Relaxed surfaces of CoTi2Se4 (C2/m)

Miller indices refer to the conventional cell with roughly a = 13.2 Å, b = 3.6 Å, c = 6.1 Å, beta = 117.4°. A slab's termination, or an adsorbate's site, needn't be the most stable one. Unless it was free, the lattice is the bulk crystal's, which may come from another functional.

A (20-1) slab with O added as an adsorbate (4 Co, 1 O, 16 Se and 8 Ti atoms, net moment 0.4 μB), relaxed in RPBE with the first 14 atoms held:
29
Lattice="7.0044 0 0 -1.8689 7 0 0 0 23.469" pbc="T T F"
Se 2.804 0.771 5.995
Se 1.87 4.271 5.995
Se 5.442 3.356 6.49
Se 4.508 6.856 6.49
Ti 0.675 2.078 6.675
Ti -0.26 5.578 6.675
Co 3.239 2.763 7.669
Co 2.305 6.263 7.669
Se 1.1 2.186 9.036
Se 0.165 5.686 9.036
Ti 5.777 3.447 9.143
Ti 4.843 6.947 9.143
Se 4.459 1.21 9.269
Se 3.525 4.71 9.269
Se 0.094 0.046 11.677
Se -0.795 3.541 11.713
Ti 4.804 1.374 11.95
Ti 3.915 4.728 11.919
Se 1.637 6.085 11.955
Se 2.594 2.579 12.063
Co -0.533 5.522 13.257
Co 0.466 1.984 13.352
Ti 1.97 6.154 14.352
Se 5.238 1.34 14.484
Se 4.26 4.959 14.466
Se 1.665 0.359 14.947
Se 0.664 4.043 14.925
Ti 2.999 2.685 14.995
O 3.088 2.72 16.623

A (20-1) slab (4 Co, 16 Se and 8 Ti atoms), relaxed in RPBE with the first 14 atoms held:
28
Lattice="7.0044 0 0 -1.8689 7 0 0 0 23.469" pbc="T T F"
Se 2.804 0.771 5.995
Se 1.87 4.271 5.995
Se 5.442 3.356 6.49
Se 4.508 6.856 6.49
Ti 0.675 2.078 6.675
Ti -0.26 5.578 6.675
Co 3.239 2.763 7.669
Co 2.305 6.263 7.669
Se 1.1 2.186 9.036
Se 0.165 5.686 9.036
Ti 5.777 3.447 9.143
Ti 4.843 6.947 9.143
Se 4.459 1.21 9.269
Se 3.525 4.71 9.269
Se 0.216 0.058 11.701
Se -0.722 3.555 11.7
Ti 4.968 1.317 11.822
Ti 4.034 4.825 11.824
Se 2.641 2.583 11.931
Se 1.705 6.08 11.929
Co 0.51 2.012 13.307
Co -0.435 5.499 13.296
Ti 3.065 2.687 14.292
Ti 2.135 6.189 14.289
Se 5.303 1.411 14.479
Se 4.368 4.91 14.48
Se 1.87 0.494 14.97
Se 0.937 3.998 14.973

A (20-1) slab with CO added as an adsorbate (1 C, 4 Co, 1 O, 16 Se and 8 Ti atoms), relaxed in RPBE with the first 14 atoms held:
30
Lattice="7.0044 0 0 -1.8689 7 0 0 0 23.469" pbc="T T F"
Se 2.804 0.771 5.995
Se 1.87 4.271 5.995
Se 5.442 3.356 6.49
Se 4.508 6.856 6.49
Ti 0.675 2.078 6.675
Ti -0.26 5.578 6.675
Co 3.239 2.763 7.669
Co 2.305 6.263 7.669
Se 1.1 2.186 9.036
Se 0.165 5.686 9.036
Ti 5.777 3.447 9.143
Ti 4.843 6.947 9.143
Se 4.459 1.21 9.269
Se 3.525 4.71 9.269
Se 0.199 0.056 11.702
Se -0.761 3.553 11.687
Ti 4.93 1.277 11.858
Se 2.617 2.584 11.935
Ti 3.977 4.851 11.868
Se 1.681 6.08 11.937
Co 0.49 2.02 13.258
Co -0.41 5.501 13.309
Ti 3.042 2.687 14.296
Ti 2.159 6.2 14.382
Se 5.309 1.453 14.471
Se 4.391 4.888 14.479
Se 1.817 0.523 14.95
Se 0.907 3.962 14.959
C 2.358 6.265 16.554
O 2.477 6.301 17.696

A (20-1) slab with S added as an adsorbate (4 Co, 1 S, 16 Se and 8 Ti atoms, net moment 1.8 μB), relaxed in r2SCAN with the first 14 atoms held:
29
Lattice="6.9368 0 0 -1.8569 6.9542 0 0 0 23.4153" pbc="T T F"
Se 2.742 0.753 5.985
Se 1.813 4.23 5.985
Se 5.377 3.33 6.496
Se 4.449 6.807 6.496
Ti 0.653 2.062 6.658
Ti -0.276 5.539 6.658
Co 3.166 2.732 7.64
Co 2.237 6.209 7.64
Se 1.044 2.159 9.005
Se 0.116 5.636 9.005
Ti 5.683 3.42 9.133
Ti 4.754 6.897 9.133
Se 4.389 1.195 9.259
Se 3.461 4.672 9.259
Se 0.007 0.019 11.627
Se -0.875 3.496 11.679
Ti 4.674 1.351 11.935
Ti 3.806 4.672 11.901
Se 1.558 6.028 11.934
Se 2.498 2.547 12.051
Co -0.584 5.478 13.216
Co 0.375 1.954 13.321
Ti 1.838 6.085 14.322
Se 5.099 1.303 14.423
Se 4.13 4.922 14.408
Se 1.603 0.374 14.909
Ti 2.905 2.664 14.863
Se 0.613 3.991 14.888
S 3.111 2.722 16.943

A (40-1) slab (8 Co, 32 Se and 16 Ti atoms), relaxed in r2SCAN:
56
Lattice="7.1979 0 0 -1.8135 11.0693 0 0 0 28.0352" pbc="T T F"
Se -0.005 2.076 6.812
Se 3.599 2.609 7.438
Co 0.019 4.064 7.962
Ti 1.804 1.11 8.41
Ti 5.394 1.099 8.401
Se 1.783 10.412 8.719
Se 5.379 10.401 8.845
Se 5.436 5.296 9.04
Se 1.791 5.298 9.056
Ti 3.621 3.721 9.828
Ti 0.011 3.647 10.06
Se 1.822 1.962 10.677
Se 5.391 1.961 10.67
Se 0.003 7.984 10.658
Se 3.589 7.978 10.666
Co -0.003 10.521 10.663
Co 3.577 10.507 10.68
Ti 1.787 6.336 11.491
Ti 5.387 6.305 11.463
Se 3.595 4.596 12.213
Se -0.005 4.641 12.339
Se 1.782 10.573 12.501
Se 5.391 10.58 12.503
Ti -0.036 8.771 13.032
Ti 3.583 8.815 13.053
Se 1.793 7.208 13.889
Se 5.367 7.207 13.89
Co 1.852 4.697 14.015
Co 5.348 4.694 14.022
Se 1.833 2.185 14.147
Se 5.407 2.183 14.147
Ti 0.039 0.62 15.005
Ti 3.617 0.577 14.984
Se -0.004 9.881 15.533
Se 3.605 9.888 15.536
Se 0.007 4.75 15.698
Se 3.605 4.795 15.823
Ti 5.413 3.055 16.545
Ti 1.813 3.086 16.573
Se -0.001 1.407 17.379
Se 3.611 1.414 17.371
Se 1.81 7.431 17.367
Se 5.378 7.43 17.36
Co 5.391 9.94 17.373
Co 1.811 9.953 17.357
Ti -0.009 5.745 17.977
Ti 3.58 5.67 18.209
Se 1.763 4.097 18.998
Se 5.409 4.091 18.98
Se 0.008 10.06 19.192
Se 3.605 10.048 19.318
Ti 1.808 8.293 19.636
Ti 5.399 8.281 19.627
Co -0.023 5.329 20.074
Se 3.604 6.783 20.598
Se 0.011 7.316 21.226

A (111) slab (4 Co, 16 Se and 8 Ti atoms, net moment 1.7 μB), relaxed in r2SCAN with the first 14 atoms held:
28
Lattice="6.9302 0 0 1.8452 6.9505 0 0 0 24.5734" pbc="T T F"
Se 3.798 2.703 10.107
Se 4.789 6.177 10.136
Ti 2.57 4.981 10.289
Ti 1.548 1.363 10.371
Se 6.259 0.166 10.525
Se 7.25 3.641 10.554
Co 5.055 4.229 11.709
Se 2.007 1.341 12.893
Se 2.861 4.817 12.864
Ti 6.717 0.145 13.047
Ti 7.541 3.478 13.129
Se 5.321 2.281 13.282
Se 6.312 5.755 13.311
Co 4.118 6.344 14.466
Se 4.546 0.695 7.036
Se 5.574 4.059 7.169
Ti 3.496 2.834 7.719
Se 2.204 5.018 7.687
Se 1.258 1.493 7.757
Ti 4.431 6.195 7.769
Co 5.964 2.071 8.786
Co 1.426 1.614 15.118
Ti 5.684 2.337 15.648
Ti 6.432 5.71 15.723
Se 6.836 0.033 15.867
Se 7.851 3.678 15.896
Se 4.402 4.479 16.228
Se 3.52 0.978 16.272

A (100) slab (4 Co, 16 Se and 8 Ti atoms), relaxed in r2SCAN:
28
Lattice="7.1979 0 0 -3.6031 6.2235 0 0 0 26.5592" pbc="T T F"
Co 5.384 3.092 7.876
Se 1.772 5.211 8.729
Se -1.819 5.261 8.737
Se 0.047 2.058 8.806
Se 3.519 2.06 8.81
Ti 1.783 3.254 10.317
Ti 0.036 6.16 10.324
Ti 3.523 6.159 10.305
Ti -1.823 3.178 10.362
Se 1.772 1.056 11.774
Se 5.39 1.062 11.849
Se -0.026 4.153 11.873
Se 3.587 4.162 11.873
Co 0.016 0.02 13.311
Co 3.552 0.029 13.251
Se -0.011 2.119 14.689
Se 3.576 2.109 14.69
Se 1.772 5.209 14.712
Se -1.807 5.215 14.788
Ti 7.126 0.111 16.237
Ti 5.379 3.018 16.247
Ti 1.788 3.093 16.199
Ti 3.641 0.112 16.257
Se 1.783 1.009 17.824
Se 5.39 1.06 17.833
Se -0.082 4.213 17.757
Se 3.643 4.212 17.752
Co 1.779 3.178 18.686

A (40-1) slab (8 Co, 32 Se and 16 Ti atoms), relaxed in r2SCAN:
56
Lattice="7.1979 0 0 -1.8135 11.0693 0 0 0 27.7689" pbc="T T F"
Se 1.776 10.254 7.322
Se 5.375 10.254 7.322
Se 1.786 6.967 8.317
Se 5.385 6.967 8.317
Ti -0.028 8.778 8.305
Ti 3.571 8.778 8.305
Se 1.786 2.206 8.769
Se 5.385 2.206 8.769
Co 1.804 4.694 9.211
Co 5.402 4.694 9.211
Ti -0.002 0.499 9.62
Ti 3.597 0.499 9.62
Se -0.012 9.829 10.499
Se 3.587 9.829 10.499
Se 0.007 4.742 10.748
Se 3.606 4.742 10.748
Ti 1.817 2.899 11.221
Ti 5.416 2.899 11.221
Se 0.016 1.34 12.071
Se 3.615 1.34 12.071
Se 1.839 7.427 12.24
Se 5.438 7.427 12.24
Co 1.779 9.933 12.315
Co 5.378 9.933 12.315
Ti 0.059 5.852 13.163
Ti 3.658 5.852 13.163
Se 1.817 4.045 13.672
Se 5.416 4.045 13.672
Se -0.013 10.044 14.097
Se 3.586 10.044 14.097
Ti 1.745 8.237 14.606
Ti 5.344 8.237 14.606
Co 0.025 4.156 15.454
Co 3.624 4.156 15.454
Se -0.035 6.663 15.528
Se 3.564 6.663 15.528
Se 0.003 1.68 15.697
Se 3.602 1.68 15.697
Ti 1.801 0.121 16.548
Ti 5.4 0.121 16.548
Se 1.797 9.347 17.02
Se 5.396 9.347 17.02
Se 1.816 4.261 17.27
Se 5.415 4.261 17.27
Ti 0.021 2.521 18.149
Ti 3.62 2.521 18.149
Co 0.001 9.396 18.558
Co 3.6 9.396 18.558
Se 1.831 0.814 19
Se 5.43 0.814 19
Ti 1.832 5.311 19.463
Ti 5.431 5.311 19.463
Se 0.018 7.122 19.452
Se 3.617 7.122 19.452
Se 0.028 3.835 20.447
Se 3.627 3.835 20.447

A (401) slab (10 Co, 40 Se and 20 Ti atoms, net moment 0.2 μB), relaxed in r2SCAN with the first 32 atoms held:
70
Lattice="7.1979 0 0 1.7969 16.6392 0 0 0 28.21" pbc="T T F"
Se 1.768 11.746 11.786
Se 5.367 11.746 11.786
Se 3.572 3.911 11.989
Se 7.171 3.911 11.989
Ti 1.767 9.19 12.414
Ti 5.366 9.19 12.414
Se 3.562 14.695 12.833
Se 7.161 14.695 12.833
Co 1.77 2.416 12.996
Co 5.369 2.416 12.996
Se 1.775 6.776 13.159
Se 5.374 6.776 13.159
Ti 3.57 12.281 13.578
Ti 7.168 12.281 13.578
Se 3.566 0.922 14.003
Se 7.165 0.922 14.003
Se 3.568 9.726 14.207
Se 7.167 9.726 14.207
Ti 1.763 15.005 14.632
Ti 5.362 15.005 14.632
Se 1.761 3.871 15.051
Se 5.36 3.871 15.051
Co 1.766 8.231 15.214
Co 5.365 8.231 15.214
Se 1.771 12.591 15.377
Se 5.369 12.591 15.377
Ti 1.768 1.457 15.796
Ti 5.367 1.457 15.796
Se 3.562 6.737 16.221
Se 7.161 6.737 16.221
Se 3.564 15.54 16.424
Se 7.163 15.54 16.424
Se 7.147 2.225 8.447
Se 3.606 2.231 8.45
Se 1.785 5.215 8.563
Se 3.565 14.939 9.087
Se 7.165 14.935 9.096
Se 5.377 5.787 9.446
Co 3.133 6.789 9.436
Co 7.629 6.787 9.443
Ti 3.578 0.075 9.626
Ti 7.155 0.07 9.626
Ti 1.772 3.091 10.109
Ti 5.369 3.153 10.171
Se 3.54 8.866 10.568
Se 7.186 8.867 10.57
Co 3.579 13.306 10.935
Co 7.18 13.299 10.938
Se 1.767 0.792 11.209
Se 5.369 0.801 11.217
Ti 3.62 6.394 11.428
Ti 7.126 6.392 11.431
Ti 3.553 4.243 16.915
Ti 7.157 4.247 16.919
Se 1.766 9.809 17.021
Se 5.362 9.805 17.017
Co 1.754 13.965 17.289
Co 5.347 13.968 17.289
Se 3.571 1.817 17.591
Se 7.166 1.821 17.592
Ti 1.764 7.396 18.025
Ti 5.361 7.378 18.019
Se 1.761 4.893 18.64
Se 5.36 4.877 18.641
Ti 3.573 10.497 18.617
Ti 7.155 10.496 18.614
Se 1.763 12.285 19.116
Se 5.364 12.287 19.121
Se 3.561 8.26 19.718
Se 7.161 8.259 19.717

A (100) slab (4 Co, 16 Se and 8 Ti atoms), relaxed in r2SCAN with the first 14 atoms held:
28
Lattice="7.1979 0 0 -3.6031 6.2235 0 0 0 25.1575" pbc="T T F"
Ti -0.001 0.101 10.308
Ti 3.598 0.101 10.308
Ti 1.791 3.022 10.322
Ti 5.39 3.022 10.322
Se -0.007 4.161 11.806
Se 3.592 4.161 11.806
Se 1.799 1.032 11.878
Se 5.398 1.032 11.878
Co 1.79 3.124 13.28
Co 5.389 3.124 13.28
Se -1.818 5.215 14.681
Se 1.781 5.215 14.681
Se -0.013 2.086 14.753
Se 3.586 2.086 14.753
Co 3.585 0.01 7.863
Co 7.184 0.01 7.863
Se -0.014 2.169 8.665
Se 3.585 2.169 8.665
Se -1.822 5.064 8.673
Se 1.777 5.064 8.673
Ti -1.815 3.189 16.252
Ti 1.784 3.189 16.252
Ti -0.018 6.188 16.275
Ti 3.581 6.188 16.275
Se 1.786 1.054 17.71
Se 5.385 1.054 17.71
Se -0.015 4.168 17.787
Se 3.584 4.168 17.787

A (20-1) slab with H added as an adsorbate (4 Co, 1 H, 16 Se and 8 Ti atoms, net moment 0.4 μB), relaxed in RPBE with the first 14 atoms held:
29
Lattice="7.0044 0 0 -1.8689 7 0 0 0 23.469" pbc="T T F"
Se 2.804 0.771 5.995
Se 1.87 4.271 5.995
Se 5.442 3.356 6.49
Se 4.508 6.856 6.49
Ti 0.675 2.078 6.675
Ti -0.26 5.578 6.675
Co 3.239 2.763 7.669
Co 2.305 6.263 7.669
Se 1.1 2.186 9.036
Se 0.165 5.686 9.036
Ti 5.777 3.447 9.143
Ti 4.843 6.947 9.143
Se 4.459 1.21 9.269
Se 3.525 4.71 9.269
Se 0.195 0.052 11.705
Se -0.761 3.552 11.703
Ti 4.935 1.293 11.837
Ti 3.991 4.835 11.83
Se 2.625 2.584 11.925
Se 1.688 6.08 11.98
Co 0.498 2.013 13.269
Co -0.379 5.516 13.413
Ti 3.024 2.681 14.295
Ti 2.167 6.197 14.433
Se 5.303 1.431 14.467
Se 4.367 4.895 14.491
Se 1.763 0.552 14.923
Se 0.865 3.909 14.91
H 1.579 6.037 16.069

A (20-1) slab with N added as an adsorbate (4 Co, 1 N, 16 Se and 8 Ti atoms, net moment 0.6 μB), relaxed in RPBE with the first 14 atoms held:
29
Lattice="7.0044 0 0 -1.8689 7 0 0 0 23.469" pbc="T T F"
Se 2.804 0.771 5.995
Se 1.87 4.271 5.995
Se 5.442 3.356 6.49
Se 4.508 6.856 6.49
Ti 0.675 2.078 6.675
Ti -0.26 5.578 6.675
Co 3.239 2.763 7.669
Co 2.305 6.263 7.669
Se 1.1 2.186 9.036
Se 0.165 5.686 9.036
Ti 5.777 3.447 9.143
Ti 4.843 6.947 9.143
Se 4.459 1.21 9.269
Se 3.525 4.71 9.269
Se 0.187 0.075 11.69
Se -0.757 3.536 11.669
Ti 4.919 1.316 11.855
Ti 4.003 4.824 11.877
Se 2.617 2.599 12.032
Se 1.694 6.074 12.017
Co -0.377 5.529 13.28
Co 0.495 1.995 13.38
Se 4.536 5.004 14.376
Se 5.212 1.381 14.491
Ti 2.987 2.811 14.462
Ti 2.087 6.076 14.464
Se 0.359 3.871 14.96
Se 1.913 0.544 15.1
N 2.186 4.348 15.356

A (20-1) slab with OH added as an adsorbate (4 Co, 1 H, 1 O, 16 Se and 8 Ti atoms, net moment 0.8 μB), relaxed in r2SCAN with the first 14 atoms held:
30
Lattice="6.9368 0 0 -1.8569 6.9542 0 0 0 23.4153" pbc="T T F"
Se 2.742 0.753 5.985
Se 1.813 4.23 5.985
Se 5.377 3.33 6.496
Se 4.449 6.807 6.496
Ti 0.653 2.062 6.658
Ti -0.276 5.539 6.658
Co 3.166 2.732 7.64
Co 2.237 6.209 7.64
Se 1.044 2.159 9.005
Se 0.116 5.636 9.005
Ti 5.683 3.42 9.133
Ti 4.754 6.897 9.133
Se 4.389 1.195 9.259
Se 3.461 4.672 9.259
Se 0.064 0.035 11.644
Se -0.822 3.502 11.664
Ti 4.767 1.327 11.839
Ti 3.865 4.696 11.848
Se 1.595 6.03 11.911
Se 2.559 2.559 12.075
Co -0.555 5.465 13.223
Co 0.415 1.979 13.283
Ti 1.932 6.12 14.269
Se 5.127 1.348 14.41
Se 4.174 4.898 14.415
Ti 2.905 2.66 14.795
Se 1.663 0.401 14.894
Se 0.694 4.007 14.894
O 3.039 2.702 16.582
H 2.446 2.554 17.321
